Relaxed structures from a DFT study of C2H4 adsorbed on bare anatase TiO2(101)

They can include metastable forms and reference structures, such as a clean host or a free molecule. Learned potentials proposed many of the starting structures, and made any amorphous part.

A slab (C2H4O96Ti48), relaxed in r2SCAN+rVV10 with the first 36 atoms held:
150
Lattice="11.3252 0 0 0 10.2475 0 0 0 34" pbc="T T F"
O 3.773 1.525 5
O 7.548 1.525 5
O 11.323 1.525 5
O 1.885 6.649 5
O 5.661 6.649 5
O 9.436 6.649 5
O 1.886 3.627 5.66
O 5.661 3.627 5.66
O 9.436 3.627 5.66
O 3.773 8.751 5.66
O 7.548 8.751 5.66
O 11.323 8.751 5.66
Ti 3.774 3.12 5.878
Ti 7.549 3.12 5.878
Ti 11.324 3.12 5.878
Ti 1.886 8.243 5.878
Ti 5.661 8.243 5.878
Ti 9.436 8.243 5.878
Ti 3.773 0.345 6.408
Ti 7.548 0.345 6.408
Ti 11.323 0.345 6.408
O 3.773 5.083 6.402
O 7.548 5.083 6.402
O 11.323 5.083 6.402
Ti 1.885 5.469 6.408
Ti 5.66 5.469 6.408
Ti 9.435 5.469 6.408
O 1.886 10.207 6.402
O 5.661 10.207 6.402
O 9.436 10.207 6.402
O 3.773 2.171 7.378
O 7.549 2.171 7.378
O 11.324 2.171 7.378
O 1.886 7.295 7.378
O 5.661 7.295 7.378
O 9.436 7.295 7.378
O 7.548 10.164 8.449
O 1.886 5.037 8.456
O 5.66 5.039 8.451
O 9.437 5.039 8.451
O 3.773 10.165 8.451
O 11.324 10.165 8.451
Ti -0.001 1.67 9.321
Ti 3.773 1.67 9.321
Ti 7.549 1.67 9.32
Ti 1.886 6.785 9.321
Ti 5.661 6.793 9.322
Ti 9.437 6.793 9.322
O 1.886 2.069 9.372
O 5.661 2.07 9.37
O 9.436 2.07 9.37
O 0 7.191 9.371
O 3.773 7.191 9.371
O 7.549 7.192 9.369
O -0.001 3.564 9.947
O 3.773 3.564 9.947
O 7.549 3.565 9.946
O 1.886 8.687 9.94
O 5.661 8.688 9.94
O 9.437 8.688 9.94
Ti 1.886 3.947 10.004
Ti 5.661 3.951 9.991
Ti 9.437 3.951 9.991
Ti 0.001 9.073 9.989
Ti 3.772 9.073 9.989
Ti 7.549 9.073 9.986
O 0.001 0.61 10.845
O 3.771 0.609 10.845
O 7.549 0.607 10.841
O 1.886 5.727 10.848
O 5.662 5.732 10.844
O 9.436 5.732 10.844
O 1.886 3.517 11.979
O 5.655 3.528 11.96
O 9.442 3.528 11.96
O -0.001 8.652 11.955
O 3.773 8.652 11.955
O 7.549 8.65 11.955
Ti 0.001 0.19 12.809
Ti 3.771 0.19 12.809
Ti 7.549 0.187 12.808
Ti 1.886 5.294 12.816
Ti 5.662 5.31 12.814
Ti 9.436 5.31 12.814
O 1.886 0.574 12.869
O 5.66 0.574 12.859
O 9.438 0.574 12.859
O 0 5.692 12.86
O 3.773 5.692 12.86
O 7.549 5.695 12.859
O 7.549 2.07 13.42
O 1.886 7.188 13.428
O 5.661 7.19 13.431
O 9.437 7.19 13.431
O -0.001 2.062 13.456
O 3.774 2.062 13.456
Ti 1.886 2.461 13.531
Ti 5.662 2.468 13.482
Ti 9.436 2.468 13.482
Ti 0.003 7.586 13.474
Ti 3.77 7.586 13.474
Ti 7.549 7.592 13.479
O 0.002 9.341 14.345
O 3.772 9.341 14.344
O 7.549 9.345 14.345
O 1.887 4.223 14.364
O 5.66 4.225 14.353
O 9.437 4.225 14.353
O 5.691 1.979 15.424
O 9.408 1.979 15.425
O 0.003 7.095 15.422
O 3.77 7.095 15.422
O 7.549 7.092 15.428
O 1.887 1.969 15.482
Ti 1.887 3.794 16.407
Ti 5.659 3.804 16.396
Ti 9.44 3.804 16.396
O 3.774 4.195 16.396
O 7.549 4.192 16.399
O 11.324 4.195 16.396
Ti 0 8.935 16.367
Ti 3.773 8.935 16.367
Ti 7.549 8.917 16.39
O 1.887 9.327 16.397
O 5.666 9.312 16.375
O 9.432 9.312 16.375
Ti 5.674 1.023 16.916
Ti 9.425 1.023 16.917
Ti 7.549 6.145 16.929
Ti 0.003 6.156 16.927
Ti 3.77 6.156 16.926
Ti 1.887 1.019 17.025
O 3.794 0.531 17.112
O 11.305 0.53 17.114
O 7.549 0.51 17.166
O 5.66 5.646 17.155
O 9.438 5.646 17.155
O 1.887 5.655 17.158
O 5.653 2.62 17.802
O 9.446 2.62 17.802
O 1.887 2.66 17.839
O 7.549 7.747 17.804
O 3.777 7.763 17.793
O 11.322 7.762 17.793
H 0.68 9.495 19.548
H 3.134 9.514 19.554
C 1.233 0.17 19.686
C 2.566 0.18 19.689
H 0.662 1.079 19.837
H 3.122 1.098 19.842

A slab (C2H4O96Ti48), relaxed in r2SCAN+rVV10 with the first 36 atoms held:
150
Lattice="11.3252 0 0 0 10.2475 0 0 0 34" pbc="T T F"
O 3.773 1.525 5
O 7.548 1.525 5
O 11.323 1.525 5
O 1.885 6.649 5
O 5.661 6.649 5
O 9.436 6.649 5
O 1.886 3.627 5.66
O 5.661 3.627 5.66
O 9.436 3.627 5.66
O 3.773 8.751 5.66
O 7.548 8.751 5.66
O 11.323 8.751 5.66
Ti 3.774 3.12 5.878
Ti 7.549 3.12 5.878
Ti 11.324 3.12 5.878
Ti 1.886 8.243 5.878
Ti 5.661 8.243 5.878
Ti 9.436 8.243 5.878
Ti 3.773 0.345 6.408
Ti 7.548 0.345 6.408
Ti 11.323 0.345 6.408
O 3.773 5.083 6.402
O 7.548 5.083 6.402
O 11.323 5.083 6.402
Ti 1.885 5.469 6.408
Ti 5.66 5.469 6.408
Ti 9.435 5.469 6.408
O 1.886 10.207 6.402
O 5.661 10.207 6.402
O 9.436 10.207 6.402
O 3.773 2.171 7.378
O 7.549 2.171 7.378
O 11.324 2.171 7.378
O 1.886 7.295 7.378
O 5.661 7.295 7.378
O 9.436 7.295 7.378
O 7.548 10.165 8.45
O 1.886 5.037 8.456
O 5.66 5.039 8.451
O 9.436 5.039 8.451
O 3.773 10.165 8.451
O 11.324 10.165 8.451
Ti 3.773 1.67 9.321
Ti 7.549 1.671 9.32
Ti 11.324 1.67 9.32
Ti 1.886 6.785 9.32
Ti 5.661 6.793 9.322
Ti 9.436 6.793 9.322
O 1.886 2.07 9.371
O 5.661 2.071 9.37
O 9.436 2.071 9.37
O 0 7.191 9.372
O 3.772 7.191 9.372
O 7.548 7.192 9.37
O 3.773 3.564 9.947
O 7.548 3.565 9.947
O 11.324 3.564 9.947
O 1.886 8.688 9.94
O 5.66 8.688 9.94
O 9.436 8.688 9.94
Ti 1.886 3.946 10.004
Ti 5.661 3.951 9.992
Ti 9.436 3.951 9.992
Ti 0 9.073 9.989
Ti 3.772 9.073 9.989
Ti 7.549 9.074 9.987
O 0 0.61 10.844
O 3.771 0.61 10.844
O 7.549 0.609 10.842
O 1.886 5.727 10.848
O 5.661 5.732 10.844
O 9.436 5.732 10.844
O 1.886 3.517 11.978
O 5.656 3.527 11.962
O 9.441 3.527 11.962
O 3.773 8.654 11.955
O 7.549 8.653 11.955
O 11.324 8.654 11.955
Ti 0 0.192 12.808
Ti 3.772 0.192 12.809
Ti 7.548 0.19 12.808
Ti 1.886 5.296 12.812
Ti 5.662 5.311 12.814
Ti 9.436 5.311 12.814
O 1.886 0.576 12.867
O 5.66 0.578 12.858
O 9.437 0.577 12.858
O 0 5.693 12.861
O 3.772 5.693 12.862
O 7.549 5.697 12.859
O 7.549 2.07 13.431
O 1.886 7.19 13.426
O 5.661 7.192 13.43
O 9.436 7.192 13.429
O 3.773 2.064 13.457
O 11.324 2.064 13.456
Ti 1.886 2.459 13.53
Ti 5.662 2.47 13.487
Ti 9.435 2.47 13.487
Ti 0.002 7.588 13.474
Ti 3.77 7.589 13.474
Ti 7.549 7.593 13.478
O 0 9.346 14.345
O 3.772 9.346 14.345
O 7.548 9.348 14.345
O 1.886 4.222 14.362
O 5.663 4.226 14.353
O 9.435 4.226 14.354
O 5.678 1.98 15.432
O 9.421 1.98 15.432
O 0.001 7.101 15.419
O 3.77 7.102 15.42
O 7.549 7.098 15.427
O 1.884 1.964 15.482
Ti 1.887 3.805 16.393
Ti 5.66 3.809 16.397
Ti 9.438 3.808 16.397
O 3.776 4.202 16.39
O 7.549 4.197 16.397
O 11.322 4.201 16.391
Ti -0.001 8.944 16.369
Ti 3.772 8.943 16.371
Ti 7.548 8.928 16.388
O 1.886 9.336 16.391
O 5.664 9.323 16.374
O 9.433 9.323 16.371
Ti 5.668 1.03 16.929
Ti 9.429 1.028 16.929
Ti 0 6.159 16.92
Ti 3.772 6.16 16.921
Ti 7.549 6.153 16.927
Ti 1.887 1.03 17.037
O 3.79 0.53 17.149
O 1.886 5.663 17.149
O 7.549 0.517 17.169
O 11.308 0.526 17.152
O 5.661 5.652 17.153
O 9.436 5.651 17.154
O 5.657 2.631 17.807
O 9.443 2.629 17.808
O 1.89 2.681 17.829
O 3.78 7.765 17.79
O 7.549 7.756 17.8
O 11.315 7.764 17.789
H 1.188 9.075 19.32
H 2.987 9.386 19.552
C 1.977 9.777 19.565
C 1.721 0.797 19.89
H 0.711 1.188 19.92
H 2.513 1.489 20.15

A slab (C2H4O96Ti48), relaxed in r2SCAN+rVV10 with the first 36 atoms held:
150
Lattice="11.3252 0 0 0 10.2475 0 0 0 34" pbc="T T F"
O 3.773 1.525 5
O 7.548 1.525 5
O 11.323 1.525 5
O 1.885 6.649 5
O 5.661 6.649 5
O 9.436 6.649 5
O 1.886 3.627 5.66
O 5.661 3.627 5.66
O 9.436 3.627 5.66
O 3.773 8.751 5.66
O 7.548 8.751 5.66
O 11.323 8.751 5.66
Ti 3.774 3.12 5.878
Ti 7.549 3.12 5.878
Ti 11.324 3.12 5.878
Ti 1.886 8.243 5.878
Ti 5.661 8.243 5.878
Ti 9.436 8.243 5.878
Ti 3.773 0.345 6.408
Ti 7.548 0.345 6.408
Ti 11.323 0.345 6.408
O 3.773 5.083 6.402
O 7.548 5.083 6.402
O 11.323 5.083 6.402
Ti 1.885 5.469 6.408
Ti 5.66 5.469 6.408
Ti 9.435 5.469 6.408
O 1.886 10.207 6.402
O 5.661 10.207 6.402
O 9.436 10.207 6.402
O 3.773 2.171 7.378
O 7.549 2.171 7.378
O 11.324 2.171 7.378
O 1.886 7.295 7.378
O 5.661 7.295 7.378
O 9.436 7.295 7.378
O 7.548 10.165 8.45
O 1.886 5.037 8.456
O 5.66 5.039 8.451
O 9.436 5.039 8.451
O 3.773 10.165 8.451
O 11.323 10.165 8.451
Ti 3.773 1.67 9.321
Ti 7.548 1.671 9.32
Ti 11.324 1.67 9.32
Ti 1.886 6.785 9.32
Ti 5.66 6.793 9.322
Ti 9.436 6.793 9.322
O 1.886 2.069 9.371
O 5.661 2.071 9.37
O 9.436 2.071 9.37
O -0.001 7.191 9.372
O 3.772 7.191 9.372
O 7.548 7.192 9.37
O 3.773 3.564 9.947
O 7.548 3.565 9.947
O 11.324 3.564 9.947
O 1.886 8.688 9.94
O 5.66 8.688 9.94
O 9.436 8.688 9.94
Ti 1.886 3.946 10.005
Ti 5.66 3.951 9.992
Ti 9.436 3.951 9.992
Ti 0 9.073 9.989
Ti 3.771 9.073 9.989
Ti 7.548 9.074 9.987
O 0 0.61 10.844
O 3.771 0.61 10.844
O 7.548 0.609 10.842
O 1.886 5.727 10.848
O 5.661 5.732 10.844
O 9.436 5.732 10.844
O 1.886 3.517 11.978
O 5.656 3.527 11.962
O 9.44 3.527 11.962
O 3.773 8.654 11.955
O 7.548 8.652 11.955
O 11.324 8.654 11.955
Ti -0.001 0.192 12.808
Ti 3.772 0.192 12.809
Ti 7.548 0.19 12.808
Ti 1.886 5.296 12.812
Ti 5.661 5.311 12.814
Ti 9.435 5.311 12.814
O 1.886 0.576 12.867
O 5.66 0.578 12.858
O 9.436 0.577 12.858
O 0 5.693 12.861
O 3.772 5.693 12.862
O 7.548 5.696 12.859
O 7.548 2.07 13.431
O 1.886 7.19 13.426
O 5.66 7.192 13.43
O 9.436 7.192 13.429
O 3.773 2.064 13.457
O 11.323 2.064 13.455
Ti 1.886 2.459 13.53
Ti 5.661 2.47 13.487
Ti 9.435 2.47 13.486
Ti 0.002 7.588 13.473
Ti 3.77 7.589 13.474
Ti 7.548 7.593 13.478
O 0 9.345 14.345
O 3.772 9.346 14.345
O 7.547 9.348 14.345
O 1.886 4.222 14.362
O 5.663 4.226 14.353
O 9.435 4.226 14.353
O 5.677 1.98 15.432
O 9.421 1.98 15.432
O 0.001 7.1 15.419
O 3.77 7.101 15.42
O 7.548 7.098 15.427
O 1.884 1.964 15.482
Ti 1.886 3.804 16.393
Ti 5.66 3.809 16.397
Ti 9.438 3.808 16.397
O 3.775 4.202 16.39
O 7.549 4.196 16.397
O 11.322 4.201 16.391
Ti -0.001 8.944 16.368
Ti 3.771 8.943 16.372
Ti 7.547 8.928 16.388
O 1.886 9.336 16.39
O 5.663 9.323 16.374
O 9.432 9.323 16.371
Ti 5.668 1.03 16.929
Ti 9.429 1.028 16.929
Ti 0 6.159 16.92
Ti 3.771 6.16 16.921
Ti 7.549 6.153 16.927
Ti 1.887 1.029 17.037
O 3.789 0.53 17.15
O 1.886 5.662 17.149
O 7.549 0.517 17.169
O 11.307 0.526 17.152
O 5.661 5.652 17.153
O 9.436 5.651 17.153
O 5.657 2.631 17.807
O 9.443 2.629 17.807
O 1.889 2.68 17.829
O 3.78 7.764 17.79
O 7.548 7.756 17.8
O 11.315 7.764 17.789
H 1.192 9.072 19.315
H 2.988 9.391 19.558
C 1.976 9.777 19.566
C 1.713 0.795 19.89
H 0.701 1.181 19.915
H 2.5 1.491 20.156
